Relaxed surfaces of TbNi2GeP (I4mm)

Miller indices refer to the conventional cell with roughly a = 4.0 Å, c = 9.6 Å. A slab's termination, or an adsorbate's site, needn't be the most stable one. Unless it was free, the lattice is the bulk crystal's, which may come from another functional.

A (103) slab (4 Ge, 8 Ni, 4 P and 4 Tb atoms), relaxed in r2SCAN with the first 10 atoms held:
20
Lattice="3.9356 0 0 -1.9678 7.6117 0 0 0 24.0754" pbc="T T F"
P 0 6.723 6.833
Ni 1.968 1.293 6.868
Ge 0 2.381 7.152
Tb 1.968 4.635 7.212
Ni 1.968 7.546 7.613
Ni 0 6.02 8.924
P 0 3.806 9.322
Tb 1.968 1.506 9.613
Ge 1.968 6.825 9.914
Ni 1.968 4.494 10.167
Ni 0 2.967 11.404
P 0 0.759 11.86
Tb 0 6.035 12.053
Ge 1.968 3.738 12.413
Ni 1.968 1.367 12.704
Ni 1.968 7.538 13.987
P 1.968 5.221 14.419
Tb 0 2.984 14.516
Ni 0 6.095 14.75
Ge 1.968 0.812 15.018

A (103) slab (4 Ge, 8 Ni, 4 P and 4 Tb atoms), relaxed in r2SCAN with the first 10 atoms held:
20
Lattice="3.9356 0 0 -1.9678 7.6117 0 0 0 24.0754" pbc="T T F"
Ge 1.968 0.85 6.603
Ni 0 6.126 6.809
Tb 0 3.014 7.068
P 1.968 5.251 7.155
Ni 1.968 7.564 7.611
Ni 1.968 1.441 8.924
Ge 1.968 3.773 9.177
Tb 0 6.066 9.478
P 0 0.754 9.77
Ni 0 2.968 10.167
Ni 1.968 4.476 11.418
Ge 1.968 6.844 11.701
Tb 1.968 1.521 12.004
P 0 3.755 12.283
Ni 0 5.968 12.543
Ni 1.968 7.588 13.994
Tb 1.968 4.657 14.348
Ge 0 2.401 14.476
Ni 1.968 1.315 14.743
P 0 6.737 14.656

A (103) slab with H added as an adsorbate (8 Ge, 1 H, 16 Ni, 8 P and 8 Tb atoms), relaxed in r2SCAN with the first 20 atoms held:
41
Lattice="1.9678 7.6117 0 -7.8711 0 0 0 0 24.0754" pbc="T T F"
P -3.936 6.723 6.833
P 0 6.723 6.833
Ni -5.903 1.293 6.868
Ni -1.968 1.293 6.868
Ge -3.936 2.381 7.152
Ge 0 2.381 7.152
Tb -5.903 4.635 7.212
Tb -1.968 4.635 7.212
Ni -5.903 7.546 7.613
Ni -1.968 7.546 7.613
Ni -3.936 6.02 8.924
Ni 0 6.02 8.924
P -3.936 3.806 9.322
P 0 3.806 9.322
Tb -5.903 1.506 9.613
Tb -1.968 1.506 9.613
Ge -5.903 6.825 9.914
Ge -1.968 6.825 9.914
Ni -5.903 4.494 10.167
Ni -1.968 4.494 10.167
Ni -3.934 2.983 11.408
Ni 0 2.975 11.408
P -3.941 0.765 11.848
P 0.009 0.755 11.849
Tb 0.001 6.03 12.047
Tb -3.935 6.049 12.058
Ge -5.901 3.748 12.409
Ge -1.968 3.75 12.412
Ni -5.903 1.388 12.713
Ni -1.965 1.386 12.667
Ni -5.888 7.536 14
Ni -1.979 7.55 13.992
P -5.893 5.213 14.416
P -1.975 5.25 14.392
Tb -3.92 3.011 14.529
Tb -0.013 2.995 14.525
Ni -3.936 6.111 14.749
Ni 0.004 6.038 14.796
Ge -1.965 0.728 14.916
Ge -5.9 0.843 15.032
H -1.959 2.257 15.712

A (103) slab with H added as an adsorbate (8 Ge, 1 H, 16 Ni, 8 P and 8 Tb atoms), relaxed in r2SCAN with the first 20 atoms held:
41
Lattice="1.9678 7.6117 0 -7.8711 0 0 0 0 24.0754" pbc="T T F"
P -3.936 6.723 6.833
P 0 6.723 6.833
Ni -5.903 1.293 6.868
Ni -1.968 1.293 6.868
Ge -3.936 2.381 7.152
Ge 0 2.381 7.152
Tb -5.903 4.635 7.212
Tb -1.968 4.635 7.212
Ni -5.903 7.546 7.613
Ni -1.968 7.546 7.613
Ni -3.936 6.02 8.924
Ni 0 6.02 8.924
P -3.936 3.806 9.322
P 0 3.806 9.322
Tb -5.903 1.506 9.613
Tb -1.968 1.506 9.613
Ge -5.903 6.825 9.914
Ge -1.968 6.825 9.914
Ni -5.903 4.494 10.167
Ni -1.968 4.494 10.167
Ni -3.929 2.969 11.417
Ni -0.006 2.97 11.411
P -3.936 0.763 11.843
P 0.004 0.763 11.845
Tb 0.006 6.045 12.047
Tb -3.94 6.049 12.074
Ge -5.904 3.734 12.418
Ge -1.965 3.768 12.416
Ni -5.9 1.323 12.726
Ni -1.967 1.399 12.675
Ni -1.946 7.567 13.937
Ni 1.952 7.574 13.936
P -5.894 5.246 14.407
P -1.975 5.246 14.415
Tb -3.937 3.004 14.513
Tb 0.004 2.999 14.509
Ni 0.003 6.115 14.725
Ni -3.935 6.102 14.864
Ge -1.965 0.824 15.008
Ge -5.901 0.813 15.121
H -3.936 7.042 16.172

A (103) slab with H added as an adsorbate (8 Ge, 1 H, 16 Ni, 8 P and 8 Tb atoms), relaxed in r2SCAN with the first 20 atoms held:
41
Lattice="1.9678 7.6117 0 -7.8711 0 0 0 0 24.0754" pbc="T T F"
Ge -5.903 0.85 6.603
Ge -1.968 0.85 6.603
Ni -3.936 6.126 6.809
Ni 0 6.126 6.809
Tb -3.936 3.014 7.068
Tb 0 3.014 7.068
P -5.903 5.251 7.155
P -1.968 5.251 7.155
Ni -5.903 7.564 7.611
Ni -1.968 7.564 7.611
Ni -5.903 1.441 8.924
Ni -1.968 1.441 8.924
Ge -5.903 3.773 9.177
Ge -1.968 3.773 9.177
Tb -3.936 6.066 9.478
Tb 0 6.066 9.478
P -3.936 0.754 9.77
P 0 0.754 9.77
Ni -3.936 2.968 10.167
Ni 0 2.968 10.167
Ni -5.893 4.478 11.417
Ni -1.983 4.481 11.419
Ge -5.904 6.841 11.692
Ge -1.97 6.836 11.689
Tb -5.891 1.532 11.996
Tb -1.981 1.528 11.99
P -3.939 3.778 12.29
P -0.002 3.776 12.255
Ni -3.937 6.009 12.573
Ni -0.001 5.98 12.56
Ni -5.896 7.489 14.001
Ni -1.976 7.557 13.982
Ge 0.004 2.292 14.392
Tb -5.924 4.616 14.373
Tb -1.947 4.624 14.375
Ge -3.943 2.391 14.473
Ni -5.901 1.269 14.71
Ni -1.976 1.304 14.69
P -3.927 6.679 14.721
P -0.011 6.738 14.668
H 0.003 3.859 15.228

A (103) slab with H added as an adsorbate (8 Ge, 1 H, 16 Ni, 8 P and 8 Tb atoms), relaxed in r2SCAN with the first 20 atoms held:
41
Lattice="1.9678 7.6117 0 -7.8711 0 0 0 0 24.0754" pbc="T T F"
P -3.936 6.723 6.833
P 0 6.723 6.833
Ni -5.903 1.293 6.868
Ni -1.968 1.293 6.868
Ge -3.936 2.381 7.152
Ge 0 2.381 7.152
Tb -5.903 4.635 7.212
Tb -1.968 4.635 7.212
Ni -5.903 7.546 7.613
Ni -1.968 7.546 7.613
Ni -3.936 6.02 8.924
Ni 0 6.02 8.924
P -3.936 3.806 9.322
P 0 3.806 9.322
Tb -5.903 1.506 9.613
Tb -1.968 1.506 9.613
Ge -5.903 6.825 9.914
Ge -1.968 6.825 9.914
Ni -5.903 4.494 10.167
Ni -1.968 4.494 10.167
Ni -0.005 2.935 11.404
Ni -3.931 2.981 11.396
P -3.937 0.786 11.846
P 0.008 0.743 11.928
Tb -3.933 6.059 12.074
Tb -0.001 6.052 12.076
Ge -5.908 3.785 12.412
Ge -1.964 3.754 12.413
Ni -5.888 1.408 12.713
Ni -1.974 1.395 12.705
Ni -1.963 7.611 13.975
Ni -5.909 7.57 14.07
P -1.961 5.29 14.363
Tb -3.989 3.1 14.537
Tb 0.054 3.112 14.534
Ni -3.915 6.169 14.793
Ni -0.018 6.192 14.804
Ge -5.899 0.879 15.027
Ge -1.973 0.925 15.025
P -5.904 5.386 15.304
H -5.904 5.694 16.707

A (103) slab with CH3 added as an adsorbate (1 C, 8 Ge, 3 H, 16 Ni, 8 P and 8 Tb atoms), relaxed in r2SCAN with the first 20 atoms held:
44
Lattice="1.9678 7.6117 0 -7.8711 0 0 0 0 24.0754" pbc="T T F"
P -3.936 6.723 6.833
P 0 6.723 6.833
Ni -5.903 1.293 6.868
Ni -1.968 1.293 6.868
Ge -3.936 2.381 7.152
Ge 0 2.381 7.152
Tb -5.903 4.635 7.212
Tb -1.968 4.635 7.212
Ni -5.903 7.546 7.613
Ni -1.968 7.546 7.613
Ni -3.936 6.02 8.924
Ni 0 6.02 8.924
P -3.936 3.806 9.322
P 0 3.806 9.322
Tb -5.903 1.506 9.613
Tb -1.968 1.506 9.613
Ge -5.903 6.825 9.914
Ge -1.968 6.825 9.914
Ni -5.903 4.494 10.167
Ni -1.968 4.494 10.167
Ni -3.928 2.972 11.402
Ni -0.006 2.967 11.406
P -3.931 0.76 11.855
P 0.001 0.755 11.857
Tb 0 6.028 12.042
Tb -3.933 6.038 12.051
Ge -5.901 3.736 12.386
Ge -1.968 3.741 12.41
Ni -5.901 1.368 12.707
Ni -1.963 1.388 12.746
Ni -5.896 7.515 13.999
Ni -1.971 7.526 13.995
P -5.892 5.197 14.421
P -1.976 5.211 14.407
Tb -3.96 2.989 14.485
Tb 0.028 2.983 14.484
Ni -3.936 6.086 14.743
Ni 0.003 6.029 14.77
Ge -1.966 0.719 14.975
Ge -5.9 0.81 15.032
C -1.963 1.999 16.591
H -1.079 2.633 16.762
H -2.834 2.653 16.755
H -1.975 1.291 17.421

A (103) slab with CH3 added as an adsorbate (1 C, 8 Ge, 3 H, 16 Ni, 8 P and 8 Tb atoms), relaxed in r2SCAN with the first 20 atoms held:
44
Lattice="1.9678 7.6117 0 -7.8711 0 0 0 0 24.0754" pbc="T T F"
P -3.936 6.723 6.833
P 0 6.723 6.833
Ni -5.903 1.293 6.868
Ni -1.968 1.293 6.868
Ge -3.936 2.381 7.152
Ge 0 2.381 7.152
Tb -5.903 4.635 7.212
Tb -1.968 4.635 7.212
Ni -5.903 7.546 7.613
Ni -1.968 7.546 7.613
Ni -3.936 6.02 8.924
Ni 0 6.02 8.924
P -3.936 3.806 9.322
P 0 3.806 9.322
Tb -5.903 1.506 9.613
Tb -1.968 1.506 9.613
Ge -5.903 6.825 9.914
Ge -1.968 6.825 9.914
Ni -5.903 4.494 10.167
Ni -1.968 4.494 10.167
Ni -3.934 2.958 11.398
Ni 0 2.977 11.402
P -3.929 0.758 11.871
P -0.002 0.764 11.857
Tb -3.934 6.039 12.032
Tb -0.001 6.048 12.1
Ge -5.913 3.749 12.406
Ge -1.956 3.744 12.407
Ni -5.899 1.4 12.677
Ni -1.966 1.385 12.723
Ni -5.919 7.518 13.977
Ni -1.953 7.524 13.988
P -5.865 5.264 14.317
P -2.004 5.26 14.321
Tb -3.931 2.988 14.49
Tb -0.001 3.065 14.666
Ni -3.935 6.124 14.76
Ge -1.96 0.741 15.004
Ge -5.911 0.828 14.987
Ni 0.004 5.922 15.069
C 0.001 4.672 16.654
H -0.905 4.073 16.852
H 0.895 4.06 16.862
H 0.001 5.466 17.405

A (103) slab with CH3 added as an adsorbate (1 C, 8 Ge, 3 H, 16 Ni, 8 P and 8 Tb atoms), relaxed in r2SCAN with the first 20 atoms held:
44
Lattice="1.9678 7.6117 0 -7.8711 0 0 0 0 24.0754" pbc="T T F"
Ge -5.903 0.85 6.603
Ge -1.968 0.85 6.603
Ni -3.936 6.126 6.809
Ni 0 6.126 6.809
Tb -3.936 3.014 7.068
Tb 0 3.014 7.068
P -5.903 5.251 7.155
P -1.968 5.251 7.155
Ni -5.903 7.564 7.611
Ni -1.968 7.564 7.611
Ni -5.903 1.441 8.924
Ni -1.968 1.441 8.924
Ge -5.903 3.773 9.177
Ge -1.968 3.773 9.177
Tb -3.936 6.066 9.478
Tb 0 6.066 9.478
P -3.936 0.754 9.77
P 0 0.754 9.77
Ni -3.936 2.968 10.167
Ni 0 2.968 10.167
Ni -5.911 4.496 11.408
Ni -1.962 4.498 11.414
Ge -5.915 6.85 11.691
Ge -1.959 6.853 11.702
Tb -5.905 1.53 11.985
Tb -1.969 1.546 11.975
P -3.94 3.778 12.255
P 0.001 3.771 12.267
Ni -3.941 6.003 12.548
Ni 0.003 5.983 12.644
Ni -5.907 7.581 13.981
Ni -1.968 7.589 14.008
Tb -5.858 4.629 14.306
Tb -2.02 4.621 14.302
Ge 0.016 2.42 14.444
Ge -3.954 2.397 14.499
Ni -5.914 1.302 14.72
Ni -1.96 1.373 14.709
P -3.936 6.722 14.692
P -0.003 6.821 14.684
C 0.012 5.908 16.347
H 0.898 5.284 16.547
H -0.868 5.282 16.561
H 0.017 6.686 17.111
